Relaxed structures: Hg0.5625Cd0.4375S/Zn0.125Cd0.875S on InP(001)

Each layer is strained to the substrate's lattice, and an alloy is one quasirandom cell.

A superlattice of the two layers (Cd31Hg13S48Zn4), relaxed in r2SCAN:
96
Lattice="8.3226 0 0 0 8.3226 0 0 0 34.6871" pbc="T T T"
Hg 4.19 0.03 0.72
Cd 4.196 4.119 0.657
Hg 8.295 4.123 0.732
Hg 8.297 0.038 0.751
S 2.116 4.152 2.141
S 2.091 0.014 2.194
S 6.208 4.149 2.216
S 6.234 0.004 2.262
Cd 2.086 6.23 3.629
Hg 2.091 2.101 3.688
Cd 6.242 2.089 3.696
Cd 6.239 6.225 3.683
S 0.017 6.216 5.117
S 4.147 6.218 5.127
S 4.176 2.094 5.172
S 8.317 2.095 5.16
Cd 0.001 4.168 6.633
Cd 4.164 4.17 6.636
Hg 0 8.304 6.615
Hg 4.164 8.304 6.619
S 2.083 4.158 8.084
S 6.243 4.184 8.094
S 2.083 8.319 8.113
S 6.243 8.312 8.124
Hg 2.091 2.088 9.594
Hg 6.232 2.097 9.59
Hg 2.094 6.229 9.595
Cd 6.234 6.237 9.594
S 8.314 6.232 11.05
S 0.001 2.094 11.075
S 4.159 2.108 11.109
S 4.176 6.206 11.087
Hg 0.006 8.315 12.533
Hg 4.154 8.31 12.548
Hg 0.002 4.173 12.574
Cd 4.152 4.166 12.616
S 2.071 8.292 14.038
S 6.248 8.311 14.022
S 2.069 4.199 14.091
S 6.245 4.174 14.076
Hg 2.036 2.062 15.514
Cd 6.277 2.057 15.479
Cd 6.273 6.268 15.525
Cd 2.037 6.271 15.589
S 4.184 2.08 16.909
S 8.292 1.955 17.029
S 4.18 6.248 16.966
S 8.288 6.371 17.084
Cd 4.193 0.028 18.389
Zn 8.293 0.031 18.403
Cd 4.199 4.138 18.376
Cd 8.289 4.141 18.359
S 1.964 0.011 19.657
S 6.358 0.121 19.775
S 2.079 4.158 19.751
S 6.247 4.038 19.871
Cd 2.061 6.272 21.138
Cd 6.261 6.265 21.134
Cd 2.067 2.058 21.162
Zn 6.269 2.059 21.153
S 4.285 2.066 22.462
S 8.206 2.08 22.5
S 0 6.24 22.601
S 4.16 6.245 22.562
Cd 4.178 0.023 23.985
Cd 8.302 0.026 23.996
Cd 4.181 4.129 23.989
Cd 8.305 4.132 24.003
S 2.08 0.006 25.423
S 2.076 4.157 25.455
S 6.247 4.162 25.489
S 6.238 8.32 25.458
Cd 2.051 2.065 26.909
Cd 6.267 2.063 26.92
Cd 2.048 6.262 26.923
Cd 6.262 6.258 26.931
S 4.157 2.082 28.313
S -0.001 1.967 28.41
S 4.161 6.243 28.353
S 8.308 6.364 28.449
Cd 4.185 0.021 29.783
Zn 8.301 0.028 29.753
Cd 4.191 4.142 29.777
Cd 8.3 4.147 29.754
S 1.955 0.008 31.043
S 6.367 0.119 31.137
S 2.078 4.16 31.163
S 6.252 4.045 31.255
Zn 6.272 2.051 32.519
Cd 2.058 6.283 32.538
Cd 6.268 6.279 32.517
Cd 2.061 2.046 32.56
S 4.294 2.059 33.827
S 8.195 2.07 33.882
S 4.169 6.247 33.943
S 8.318 6.25 33.998
